Relaxed structures: amorphous Co40Fe29B21Nb10

A learned potential made each cell by melting and quenching, and DFT then relaxed it at 0 K.

A cell of the glass, with its volume free (B21Co39Fe29Nb10), relaxed in r2SCAN:
99
Lattice="10.1888 0 0 0 10.1888 0 0 0 10.1888" pbc="T T T"
Co 9.037 2.032 0.113
Co 1.492 5.455 0.229
Fe 8.686 7.402 0.244
Fe 3.54 7.554 0.311
Nb 8.716 4.654 0.644
B 6.95 6.312 0.564
B 8.333 9.416 0.625
Co 6.327 8.507 1.021
Co 2.898 1.809 1.062
B 2.689 3.961 1.093
Fe 6.844 2.515 1.192
Co 2.241 9.64 1.239
Co 0.789 3.31 1.273
B 3.254 5.711 1.462
Co 4.586 3.62 1.572
Co 5.183 6.217 1.578
Fe 0.509 0.941 1.839
Co 10.035 8.866 1.827
Co 10.003 6.347 1.939
Fe 1.875 7.321 1.995
Nb 5.206 0.781 2.116
Co 7.967 0.408 2.236
B 8.067 8.601 2.206
Fe 8.888 2.665 2.437
Co 7.507 6.747 2.436
B 2.891 3.149 2.738
Co 1.803 4.975 2.716
B 9.957 4.455 2.829
Nb 6.65 4.389 2.88
Nb 4.024 8.516 2.859
Fe 2.671 1.075 3.401
B 5.815 6.696 3.439
Fe 3.989 5.341 3.524
B 0.424 7.533 3.502
Co 6.523 8.72 3.551
Co 0.98 2.854 3.659
Co 1.403 9.277 3.7
Fe 6.961 1.981 3.887
Co 4.629 2.673 3.855
Fe 9.111 6.111 4.08
Co 9.055 8.714 4.112
Co 2.333 6.962 4.207
Nb 9.635 0.969 4.3
Co 8.794 3.773 4.462
Co 0.901 4.931 4.876
Co 4.957 10.053 4.871
Co 6.931 5.719 5.048
Co 4.766 7.286 4.959
Co 7.292 0.096 5.126
B 3.726 1.361 5.153
B 6.834 3.693 5.294
Fe 2.742 3.246 5.357
Co 4.956 4.514 5.463
B 0.697 9.532 5.526
Fe 2.944 8.96 5.635
Co 1.704 1.032 5.732
Nb 0.525 7.317 5.973
Fe 5.542 2.091 6.127
Fe 0.222 2.876 6.071
Fe 2.98 5.813 6.064
Nb 7.542 7.847 6.066
Fe 8.076 2.275 6.216
B 5.226 8.601 6.328
Fe 8.981 5.148 6.439
Nb 9.176 10.044 6.936
Co 5.103 6.372 7.08
Fe 3.677 0.978 7.216
Fe 6.168 0.031 7.349
B 2.11 2.426 7.367
Fe 1.328 4.534 7.421
Co 6.558 3.818 7.483
Fe 3.815 3.862 7.476
Fe 1.466 9.326 7.606
B 6.027 8.08 7.809
Fe 3.945 8.729 8.015
Co 9.624 7.796 8.123
Co 0.317 1.774 8.152
Co 8.982 3.627 8.221
Fe 2.334 6.876 8.258
Co 7.707 1.489 8.35
Nb 7.515 6.054 8.357
B 5.298 4.987 8.465
Fe 10.098 5.726 8.808
Co 7.649 8.861 8.856
Co 2.373 0.771 9.103
Nb 5.033 2.321 9.322
Co 2.245 3.2 9.307
B 5.651 8.993 9.273
B 7.403 3.198 9.425
Co 5.494 6.926 9.435
B 2.458 8.984 9.431
B 0.279 3.569 9.518
Fe 3.749 5.064 9.729
Fe 10.037 10.004 9.691
B 0.922 1.793 10.121
Fe 0.877 7.788 10.05
Fe 6.74 0.489 10.159
Co 6.146 4.547 10.165
Co 4.279 10.02 10.185

A cell of the glass, with its volume free (B21Co41Fe29Nb10), relaxed in r2SCAN:
101
Lattice="10.2568 0 0 0 10.2568 0 0 0 10.2568" pbc="T T T"
Fe 9.711 6.463 0.04
Fe 4.147 8.33 0.125
Fe 8.303 8.391 0.062
Co 1.183 2.961 0.262
Fe 5.93 1.507 0.404
B 9.482 1.958 0.448
Co 8.156 0.321 0.801
Fe 5.125 3.852 0.809
B 7.239 4.617 0.78
Co 6.145 9.22 0.766
B 0.459 4.784 0.959
Co 2.624 5.011 1.085
Co 7.213 6.598 1.119
Fe 1.362 0.766 1.173
Co 0.081 8.921 1.237
B 3.111 6.941 1.282
Fe 4.106 0.292 1.517
Co 4.956 6.258 1.514
Co 7.709 2.748 1.6
B 9.909 3.136 1.74
Fe 3.08 2.704 1.799
Co 2.479 8.835 1.839
Fe 0.996 6.729 1.888
B 9.077 7.315 1.907
Fe 9.016 5.095 2.104
Co 6.498 0.541 2.634
Co 7.466 8.608 2.69
Co 4.84 8.655 2.698
Nb 9.104 0.914 2.888
Co 1.232 4.306 2.877
Fe 6.694 4.566 2.85
B 0.956 10.025 2.941
Fe 5.115 2.467 3.024
Co 1.079 1.993 3.133
Fe 4.132 4.688 3.231
B 8.053 6.614 3.166
Co 2.994 6.738 3.301
Co 9.645 8.581 3.503
Co 6.033 6.68 3.582
Fe 2.995 0.63 3.747
B 2.836 3.018 3.773
Fe 9.307 3.478 3.832
Co 1.724 8.547 4.035
Nb 0.151 6.237 4.307
B 6.248 8.706 4.402
Fe 7.137 2.426 4.472
Fe 5.424 0.495 4.699
Fe 7.981 5.188 4.795
Co 0.39 0.246 4.863
Co 2.37 4.843 4.902
B 4.286 6.441 4.859
Fe 7.875 10.121 4.908
Co 4.271 8.539 5.018
Fe 7.971 7.653 5.09
Co 3.978 2.778 5.35
B 5.887 7.131 5.485
Nb 5.546 4.677 5.605
Co 9.167 1.975 5.655
Nb 1.577 2.352 5.667
Fe 2.479 7.149 5.8
Fe 10.218 8.447 5.87
Co 2.383 9.616 5.943
B 5.719 2.363 6.127
Fe 10.084 4.231 6.165
B 9.019 6.349 6.346
Fe 4.106 0.756 6.642
Nb 6.156 8.987 6.84
Co 0.695 6.267 6.877
Co 6.887 1.106 6.995
Fe 4.592 6.72 7.026
Fe 8.977 0.01 7.144
Fe 3.107 4.725 7.07
Co 7.056 6.406 7.069
Nb 7.551 3.622 7.254
Fe 1.122 0.472 7.406
B 2.53 6.717 7.894
Co 1.131 8.364 7.871
Co 3.542 8.657 7.866
Co 8.887 7.9 7.974
Co 2.365 2.713 8.096
Co 9.035 5.389 8.144
Nb 10.022 2.514 8.235
B 3.028 0.68 8.357
Nb 5.004 2.882 8.373
Nb 1.197 4.997 8.931
Co 7.259 9.899 8.925
Co 4.896 10.251 9.014
Co 6.077 7.688 9.053
Co 7.924 1.81 9.231
Co 6.553 5.195 9.237
B 7.837 6.641 9.22
B 1.524 1.281 9.293
Co 9.911 0.067 9.435
Nb 4.142 5.843 9.359
B 0.075 8.333 9.537
Co 2.146 9.658 9.717
B 6.874 3.348 9.823
B 3.171 3.712 9.847
Fe 1.863 7.301 9.929
Co 3.419 1.719 10.061
Co 9.04 3.953 10.121

A cell of the glass, with its volume free (B21Co39Fe29Nb10), relaxed in r2SCAN:
99
Lattice="10.2 0 0 0 10.2 0 0 0 10.2" pbc="T T T"
Co 6.348 0.898 0.227
B 3.48 6.465 0.19
B 4.357 0.397 0.292
Fe 3.261 8.593 0.314
Co 4.256 2.422 0.612
Co 7.087 7.098 0.6
Co 1.011 9.628 0.572
Nb 8.613 9.667 0.753
B 2.19 2.515 0.912
Fe 2.786 4.634 1.105
Nb 0.261 4.202 1.186
Co 8.454 2.015 1.306
Nb 7.508 4.517 1.291
B 0.996 7.795 1.321
Co 5.466 9.176 1.318
Co 9.216 6.784 1.536
B 2.579 6.856 1.619
Co 3.165 0.584 1.906
Nb 4.977 6.713 2.034
B 7.121 0.59 2.246
Nb 0.63 1.274 2.237
Co 5.127 3.892 2.31
Co 5.36 1.466 2.474
B 7.562 6.502 2.729
Co 10.015 8.729 2.694
B 9.275 3.076 2.789
Co 0.919 6.32 2.813
Co 7.442 8.577 2.752
Fe 3.108 2.83 2.851
Nb 2.368 8.771 2.997
Co 8.762 0.58 3.415
Fe 7.301 2.669 3.366
Fe 3.053 5.369 3.425
Fe 9.077 5.035 3.595
Co 0.983 3.644 3.712
B 8.994 7.222 3.671
Co 4.962 9.211 3.651
Fe 6.633 5.004 3.756
B 0.489 9.832 4.148
B 4.587 4.274 4.325
B 4.901 5.964 4.315
Co 1.761 1.259 4.392
Co 6.606 0.569 4.466
Fe 4.065 1.012 4.458
Fe 6.357 7.382 4.454
Co 3.727 7.501 4.636
Fe 9.361 2.389 4.811
Co 8.611 8.96 4.823
Co 0.461 7.806 4.938
B 7.827 4.049 5.069
Fe 1.289 5.574 5.065
Fe 5.781 2.866 5.192
Co 3.163 3.177 5.242
Co 2.423 9.341 5.51
B 1.141 2.706 5.672
Co 9.856 4.287 6.021
Fe 6.007 5.158 6.002
Co 3.67 5.468 5.951
Nb 8.331 6.368 5.954
Fe 0.448 0.303 6.113
Co 8.396 0.785 6.273
B 4.243 1.944 6.426
Nb 6.659 8.96 6.416
Co 2.151 7.213 6.478
Co 4.315 10.107 6.563
Fe 6.222 1.397 7.017
Co 2.302 1.564 7.048
Co 7.689 3.479 6.957
Co 1.953 4.185 6.974
Fe 4.396 7.72 6.973
Co 9.396 8.664 7.113
B 6.319 6.811 7.277
Co 4.574 3.728 7.447
Fe 10.162 2.475 7.517
Fe 0.298 6.5 7.569
B 4.944 5.78 7.719
B 9 4.894 7.801
B 8.129 1.826 7.995
Nb 2.114 9.035 8.12
Co 3.002 5.851 8.448
Fe 4.378 1.617 8.549
Fe 6.987 5.25 8.454
Fe 7.795 7.688 8.531
Fe 7.593 10.111 8.504
Fe 10.08 0.207 8.581
Fe 0.659 4.498 8.801
Fe 5.019 9.532 8.803
Co 6.493 2.75 9.14
Fe 2.567 3.236 9.118
Fe 5.186 7.253 9.321
Fe 8.682 3.473 9.35
Fe 10.041 7.982 9.477
B 8.426 1.444 9.646
Co 2.509 0.838 9.726
Co 9.04 5.831 9.658
Nb 4.957 4.674 9.94
B 6.634 8.875 9.88
Co 0.389 2.022 9.97
Co 1.339 6.341 10.188

A cell of the glass, with its volume free (B21Co41Fe29Nb10), relaxed in r2SCAN:
101
Lattice="10.2719 0 0 0 10.2719 0 0 0 10.2719" pbc="T T T"
Co 8.264 1.97 0.045
Fe 7.591 5.043 0.064
B 9.815 8.323 0.255
Fe 7.878 7.464 0.361
Co 5.989 9.042 0.732
Co 3.674 2.894 0.829
Co 6.281 2.883 0.803
Fe 5.068 4.92 0.758
B 6.649 0.793 0.853
Co 8.389 9.875 0.93
B 0.415 4.946 1.092
Nb 1.511 7.154 1.103
Fe 3.642 9.582 1.179
B 6.137 6.741 1.304
Fe 4.078 7.298 1.454
Co 0.666 9.599 1.504
Co 1.352 3.233 1.748
Co 2.275 1.13 1.83
Co 9.934 1.509 1.76
Co 9.043 3.834 1.833
Co 2.983 5.011 1.79
Co 9.32 6.279 1.778
B 9.389 8.322 1.93
Co 5.147 1.136 2.301
Fe 7.117 5.074 2.277
B 6.821 10.042 2.374
Fe 7.675 1.78 2.605
B 3.39 2.677 2.804
Co 5.218 3.571 2.818
Nb 7.327 7.761 3.023
Co 0.934 5.216 3.101
Fe 5.047 6.041 3.136
Co 5.051 8.969 3.13
Fe 2.438 8.769 3.152
B 2.6 6.583 3.262
Co 8.844 9.864 3.33
Fe 3.395 0.52 3.819
Fe 0.694 0.611 3.794
Fe 10.014 3.133 3.849
B 3.909 7.565 3.921
Nb 0.214 7.777 3.874
B 6.209 2.282 4.025
Co 9.021 5.621 4.045
Co 7.654 3.711 4.128
Co 3.259 4.618 4.094
Co 1.974 2.631 4.182
B 6.861 5.724 4.18
Nb 6.465 0.034 4.687
Co 4.386 2.365 4.857
Fe 8.932 1.386 5.132
Co 5.562 4.469 5.09
Fe 5.585 7.149 5.218
B 9.715 9.63 5.285
Co 8.118 8.264 5.405
Co 1.609 9.529 5.418
Fe 2.523 7.182 5.478
Fe 4.132 9.099 5.554
Nb 0.997 5.081 5.651
B 2.74 3.25 5.957
Fe 7.729 5.896 5.994
Fe 9.088 3.78 6.075
Fe 2.842 1.032 6.284
Fe 0.73 2.279 6.258
Nb 6.847 2.543 6.291
Co 3.654 5.072 6.366
Nb 10.224 7.742 6.784
Fe 8.235 10.221 6.893
Co 5.399 0.554 7.046
Fe 6.354 8.546 7.08
B 9.443 5.569 7.193
Co 5.867 5.311 7.267
Fe 4.156 7.15 7.293
Co 0.447 0.103 7.392
Fe 4.281 2.699 7.413
Fe 2.573 8.933 7.537
B 2.325 4.083 7.557
Co 9.199 1.956 8.009
Co 0.36 4.079 7.972
B 3.63 0.571 8.143
Co 7.887 6.876 8.106
Fe 8.055 4.235 8.193
Fe 2.043 6.369 8.159
Co 6.526 2.432 8.646
Co 3.908 4.668 8.813
Co 8.927 8.961 8.823
Co 4.72 9.172 8.795
Nb 2.124 2.197 9.028
Co 7.038 0.222 9.094
B 5.996 4.386 9.101
B 6.932 8.528 9.133
Co 0.986 8.428 9.169
Nb 9.89 6.092 9.427
Nb 5.494 6.787 9.388
B 4.844 3.111 9.533
B 3.179 7.866 9.583
Co 2.396 10.108 9.653
Co 0.013 0.601 9.767
Fe 4.788 1.046 9.873
Fe 1.838 4.625 9.929
Co 10.046 3.307 10.062
B 3.286 6.136 10.114
